Relaxed structures from a DFT study of an adlayer of Cp on Ni-terminated δ-Ni2Si(100) (axes b < a < c)

They can include metastable forms and reference structures, such as a clean host or a free molecule. Learned potentials proposed many of the starting structures, and made any amorphous part.

A slab (C25H25Ni48Si24), relaxed in rev-vdW-DF2 with the first 32 atoms held:
122
Lattice="10.2355 0 0 -0.551 10.2207 0 0 0 25" pbc="T T F"
Ni 0.311 1.679 6
Ni 7.85 4.234 6
Ni 5.154 6.789 6
Ni 2.457 9.344 6
Ni 4.737 0.949 6.646
Ni 2.041 3.504 6.646
Ni 9.58 6.059 6.646
Ni 6.883 8.614 6.646
Si 9.008 0.055 6.872
Si 6.311 2.61 6.872
Si 3.615 5.165 6.872
Si 0.918 7.72 6.872
Si 2.542 1.332 7.232
Si -0.155 3.887 7.232
Si 7.384 6.443 7.232
Si 4.687 8.998 7.232
Ni 8.507 2.226 7.459
Ni 5.81 4.782 7.459
Ni 3.114 7.337 7.459
Ni 0.417 9.892 7.459
Ni 6.777 0.401 8.104
Ni 4.081 2.956 8.104
Ni 1.384 5.511 8.104
Ni 8.923 8.067 8.104
Ni 0.762 2.154 8.508
Ni 8.3 4.709 8.508
Ni 5.604 7.264 8.508
Ni 2.907 9.819 8.508
Ni 9.268 0.329 9.154
Ni 6.571 2.884 9.154
Ni 3.874 5.439 9.154
Ni 1.178 7.994 9.154
Si 4.994 1.212 9.274
Si 2.297 3.785 9.297
Si 9.834 6.345 9.329
Si 7.148 8.889 9.332
Si 6.054 5.052 9.746
Si 0.657 10.15 9.746
Si 8.767 2.476 9.77
Si 3.371 7.577 9.767
Ni 2.781 1.596 9.88
Ni 0.092 4.159 9.891
Ni 7.628 6.723 9.936
Ni 4.928 9.239 9.895
Ni 7.249 0.832 10.537
Ni 4.495 3.453 10.582
Ni 1.847 5.994 10.609
Ni 9.369 8.591 10.669
Ni 7.836 4.23 11.007
Ni 2.428 9.288 11.037
Ni 0.289 1.623 11.121
Ni 5.14 6.703 11.139
Ni 4.673 0.901 11.487
Ni 1.994 3.499 11.513
Ni 9.511 6.03 11.551
Ni 6.824 8.603 11.562
Si 6.24 2.533 11.855
Si 0.829 7.644 12.047
Si 3.567 5.085 12.136
Si 2.467 1.312 12.153
Si -0.192 3.866 12.188
Si 4.653 8.977 12.203
Si 8.392 10.195 12.195
Si 7.322 6.399 12.253
Ni 8.455 2.22 12.447
Ni 5.809 4.652 12.535
Ni 3.082 7.297 12.549
Ni 0.417 9.832 12.606
Ni 6.699 0.457 12.922
Ni 3.941 2.85 12.963
Ni 1.329 5.447 12.978
Ni 8.777 7.977 13.072
H 2.778 9.714 13.909
C 2.498 0.166 14.086
C 6.99 2.178 14.189
C 5.979 3.29 14.239
C 2.758 1.62 14.314
C 8.268 2.808 14.497
C 6.705 4.499 14.549
C 2.928 7.206 14.648
H 0.664 7.309 14.649
H 6.727 1.214 14.723
C 8.065 4.182 14.727
C 1.557 6.698 14.653
C 0.722 10.029 14.711
H 3.744 1.757 14.807
H 9.154 2.261 14.804
H 5.03 3.106 14.764
H 5.955 8.224 14.776
H 6.279 5.419 14.933
H 3.155 8.242 14.905
H 8.364 9.331 14.875
H 8.82 4.907 15.027
C 1.585 2.059 15.077
C 1.568 5.356 15.102
C 8.201 8.258 15.062
H 0.484 9.039 15.069
C 3.726 6.143 15.216
C 0.753 1.002 15.326
H 1.421 3.07 15.419
H 4.786 6.229 15.403
C 6.808 7.887 15.363
H 0.679 4.844 15.467
C 2.936 5.046 15.475
H 10.092 1.019 15.947
H 3.277 4.109 15.912
C 8.979 7.668 16.155
H -0.198 7.801 16.357
C 6.781 7.137 16.513
H 4.528 9.242 16.679
C 5.398 0.049 16.841
C 6.744 0.479 17.03
H 3.465 1.151 17.024
C 4.553 1.168 17.009
H 5.902 6.738 17.019
C 8.129 6.99 16.997
H 7.068 10.053 17.02
C 6.724 1.866 17.298
C 5.374 2.296 17.284
H 7.589 2.494 17.507
H 5.027 3.305 17.51
H 8.417 6.466 17.908

A slab (C25H25Ni48Si24), relaxed in rev-vdW-DF2 with the first 32 atoms held:
122
Lattice="10.2355 0 0 -0.551 10.2207 0 0 0 25" pbc="T T F"
Ni 0.311 1.679 6
Ni 7.85 4.234 6
Ni 5.154 6.789 6
Ni 2.457 9.344 6
Ni 4.737 0.949 6.646
Ni 2.041 3.504 6.646
Ni 9.58 6.059 6.646
Ni 6.883 8.614 6.646
Si 9.008 0.055 6.872
Si 6.311 2.61 6.872
Si 3.615 5.165 6.872
Si 0.918 7.72 6.872
Si 2.542 1.332 7.232
Si -0.155 3.887 7.232
Si 7.384 6.443 7.232
Si 4.687 8.998 7.232
Ni 8.507 2.226 7.459
Ni 5.81 4.782 7.459
Ni 3.114 7.337 7.459
Ni 0.417 9.892 7.459
Ni 6.777 0.401 8.104
Ni 4.081 2.956 8.104
Ni 1.384 5.511 8.104
Ni 8.923 8.067 8.104
Ni 0.762 2.154 8.508
Ni 8.3 4.709 8.508
Ni 5.604 7.264 8.508
Ni 2.907 9.819 8.508
Ni 9.268 0.329 9.154
Ni 6.571 2.884 9.154
Ni 3.874 5.439 9.154
Ni 1.178 7.994 9.154
Si 7.135 8.886 9.217
Si 4.993 1.228 9.339
Si 2.297 3.769 9.326
Si 9.843 6.323 9.308
Si 0.668 10.158 9.718
Si 8.752 2.473 9.782
Si 6.058 5.032 9.783
Si 3.346 7.599 9.767
Ni 2.776 1.58 9.93
Ni 0.097 4.14 9.923
Ni 7.648 6.712 9.862
Ni 4.924 9.262 9.873
Ni 7.19 0.901 10.6
Ni 4.473 3.365 10.567
Ni 1.839 5.969 10.582
Ni 9.414 8.566 10.629
Ni 7.958 4.281 11.023
Ni 0.346 1.642 11.066
Ni 5.118 6.827 11.074
Ni 2.401 9.333 11.077
Ni 6.871 8.598 11.387
Ni 9.59 6.086 11.548
Ni 4.69 0.87 11.579
Ni 2.012 3.495 11.582
Si 8.989 0.028 11.981
Si 3.589 5.118 12.047
Si 0.873 7.707 12.01
Si 6.22 2.495 12.1
Ni 5.817 4.734 12.16
Si 7.351 6.433 12.152
Si 4.679 8.938 12.168
Si 2.522 1.319 12.257
Si -0.135 3.925 12.29
Ni 8.458 2.224 12.386
Ni 3.106 7.327 12.518
Ni 0.42 9.827 12.703
Ni 6.794 0.215 12.957
Ni 4.099 2.952 13.014
Ni 1.454 5.584 13.029
Ni 8.671 8.104 12.992
C 1.692 0.754 14.299
H 1.309 1.777 14.269
C 9.159 2.594 14.321
H 2.736 7.873 14.274
C 9.856 3.888 14.397
H 3.861 0.393 14.539
H 9.671 1.672 14.549
C 7.779 2.841 14.484
H 2.397 3.672 14.634
C 2.499 6.837 14.63
H 0.279 7.103 14.567
H 7.029 2.099 14.729
C 7.607 4.253 14.708
C 8.826 4.864 14.713
H 4.753 4.694 14.775
H 6.657 4.752 14.836
H 8.984 5.928 14.837
C 7.669 8.44 14.793
C 7.215 9.846 14.754
C 0.207 9.967 14.754
H 9.387 10.171 14.833
C 3.273 3.086 14.898
H 0.596 3.938 14.875
H 8.388 0.47 15.02
C 1.118 6.528 14.957
C 5.819 9.879 14.957
C 2.957 0.582 15.146
C 4.526 3.679 15.076
C 6.473 7.684 15.119
C 5.388 8.526 15.193
H 5.812 0.538 15.279
H 6.459 6.609 15.278
H 8.6 8.199 15.327
H 4.37 8.26 15.438
C 3.284 6.292 15.709
H 4.361 6.346 15.811
C 3.163 1.929 15.874
C 0.829 9.229 15.851
C 2.082 9.675 16.075
C 5.225 2.982 16.158
C 1.104 5.838 16.189
H 0.324 8.465 16.438
H 2.287 2.084 16.535
H 6.207 3.255 16.54
C 4.445 1.994 16.647
C 2.434 5.695 16.635
H 0.216 5.499 16.721
H 2.771 9.287 16.825
H 4.706 1.302 17.447
H 2.75 5.183 17.544

A slab (C25H25Ni48Si24), relaxed in rev-vdW-DF2 with the first 32 atoms held:
122
Lattice="10.2355 0 0 -0.551 10.2207 0 0 0 25" pbc="T T F"
Ni 0.311 1.679 6
Ni 7.85 4.234 6
Ni 5.154 6.789 6
Ni 2.457 9.344 6
Ni 4.737 0.949 6.646
Ni 2.041 3.504 6.646
Ni 9.58 6.059 6.646
Ni 6.883 8.614 6.646
Si 9.008 0.055 6.872
Si 6.311 2.61 6.872
Si 3.615 5.165 6.872
Si 0.918 7.72 6.872
Si 2.542 1.332 7.232
Si -0.155 3.887 7.232
Si 7.384 6.443 7.232
Si 4.687 8.998 7.232
Ni 8.507 2.226 7.459
Ni 5.81 4.782 7.459
Ni 3.114 7.337 7.459
Ni 0.417 9.892 7.459
Ni 6.777 0.401 8.104
Ni 4.081 2.956 8.104
Ni 1.384 5.511 8.104
Ni 8.923 8.067 8.104
Ni 0.762 2.154 8.508
Ni 8.3 4.709 8.508
Ni 5.604 7.264 8.508
Ni 2.907 9.819 8.508
Ni 9.268 0.329 9.154
Ni 6.571 2.884 9.154
Ni 3.874 5.439 9.154
Ni 1.178 7.994 9.154
Si 7.135 8.885 9.234
Si 4.992 1.224 9.318
Si 9.845 6.322 9.317
Si 2.292 3.784 9.354
Si 0.665 10.155 9.727
Si 8.757 2.471 9.784
Si 6.045 5.029 9.794
Si 3.348 7.587 9.78
Ni 2.779 1.594 9.908
Ni 0.089 4.144 9.945
Ni 7.638 6.705 9.861
Ni 4.918 9.248 9.87
Ni 7.182 0.863 10.54
Ni 4.46 3.408 10.586
Ni 1.842 5.965 10.574
Ni 9.394 8.564 10.632
Ni 7.923 4.276 11.003
Ni 0.338 1.632 11.082
Ni 5.112 6.775 11.097
Ni 2.393 9.315 11.076
Ni 6.851 8.584 11.409
Ni 4.674 0.854 11.538
Ni 1.976 3.506 11.61
Ni 9.55 6.093 11.557
Si 6.188 2.492 12.009
Si 0.837 7.721 12.024
Si 8.432 10.216 12.008
Si 2.508 1.337 12.18
Si 3.586 5.046 12.219
Si 7.348 6.454 12.157
Si 4.639 8.897 12.165
Ni 8.405 2.164 12.311
Si -0.212 3.922 12.323
Ni 5.837 4.719 12.29
Ni 3.069 7.279 12.479
Ni 0.396 9.857 12.699
Ni 6.722 0.184 12.884
Ni 4.096 2.868 13.037
Ni 1.389 5.545 12.972
Ni 8.71 8.124 13.059
H 2.042 9.879 14.25
C 8.664 2.463 14.342
H 2.631 7.98 14.289
H 1.293 2.03 14.372
C 7.323 2.895 14.429
C 9.5 3.667 14.405
C 2.482 6.906 14.525
H 6.46 2.258 14.59
C 7.301 4.323 14.555
C 8.604 4.77 14.618
H 0.247 6.994 14.585
H 9.033 1.495 14.657
H 6.4 4.92 14.668
H 8.912 5.799 14.702
C 8.038 9.263 14.747
C 6.63 9.689 14.701
C 1.079 10.053 14.744
H 0.263 3.642 14.835
C 1.135 6.416 14.831
H 8.863 9.951 14.899
H 3.074 2.917 14.969
H 6.921 0.466 15.087
C 1.202 1.192 15.056
C 4.124 2.628 15.137
H 3.997 0.356 15.154
C 8.07 7.925 15.192
C 5.866 8.569 15.207
H 4.791 8.592 15.376
C 3.352 6.292 15.488
H 4.426 6.433 15.508
C 6.716 7.519 15.478
C 4.415 1.257 15.584
H 8.951 7.476 15.646
H 6.448 6.557 15.911
C 1.239 5.579 15.963
C 0.812 9.291 15.965
C 4.877 3.466 16.057
H 4.873 4.545 16.061
H 1.112 8.269 16.158
C 0.653 1.218 16.318
C 2.593 5.507 16.353
H 0.407 5.118 16.493
C 5.279 1.297 16.652
H 0.206 2.082 16.81
C 0.228 10.122 16.889
C 5.565 2.676 16.952
H 5.673 0.436 17.191
H 2.972 4.915 17.183
H 6.205 3.031 17.758
H -0.07 9.842 17.899
